Crystal record: Rb2SCl4IBr (I4mm)

Rb2SCl4IBr was derived from K2SCl4Br2 (I4/m; itself a constructed crystal) by replacing 50% of the Br by I in an ordered pattern, then replacing K by Rb.

Method
The geometry is from r2SCAN (our DFT code, 500 eV cutoff) under symmetry constraints. Single-point runs followed with the hybrid HSE06 (our DFT code). Values from PBEsol (our DFT code) follow a separate relaxation.

Computing times, on virtual CPUs of a shared Intel Xeon server
Method | k-points | One run
r2SCAN (our DFT code) | 5×5×5 | 3.9 min on 1 CPU
PBEsol (our DFT code) | 5×5×5 | 94 s on 1 CPU
r2SCAN+D3(BJ)-ATM+SOC (our DFT code) | 5×5×5 | 2.6 min on 2 CPUs
Hartree-Fock (VASP) | 3×3×3 | not given
HSE06 (our DFT code) | 3×3×3 | 2.8 min on 1 CPU
One run is the wall time to compute the 9-atom cell from scratch, at fixed geometry with those k-points, plus any analysis of its bands, orbitals and charges, which differs between methods.

Spin-orbit coupling is left out of the properties listed below, though the crystal holds I. The formation energy's elemental references include the Br2 molecule, the I2 molecule and the S8 molecule.

Properties
Property | r2SCAN | HSE06 | PBEsol
Band gap (eV) | 1.59 | 1.99 | 1.33
Formation energy (eV/atom) | −1.101 | n/a | −1.033
Volume per atom (Å³) | 30.69 | n/a | 29.31
Bulk modulus (GPa) | n/a | n/a | 13
Harmonic-mean electron mass (m_e) | 0.433 | n/a | 0.366

In r2SCAN the gap is indirect; the valence edge is mainly Cl p and I p. Hartree-Fock typically makes a semiconductor's gap 5.9 eV too wide. Hartree-Fock in the program VASP disagrees on the band gap, giving 6.64 eV.

Stability
At 0 K, r2SCAN finds a vibration that is very soft or unstable.

Structure
The crystal is tetragonal (I4mm). Its primitive cell in POSCAR format:
Rb2SCl4IBr
1.0
-3.7236 3.7236 4.9801
3.7236 -3.7236 4.9801
3.7236 3.7236 -4.9801
S Cl Rb I Br
1 4 2 1 1
Direct
0 0 0
0.221 0.221 0.4442
0.7768 0.7768 0.5558
0.221 0.7768 0
0.7768 0.221 0
0.7465 0.2465 0.5
0.2465 0.7465 0.5
0.2687 0.2687 0
0.7429 0.7429 0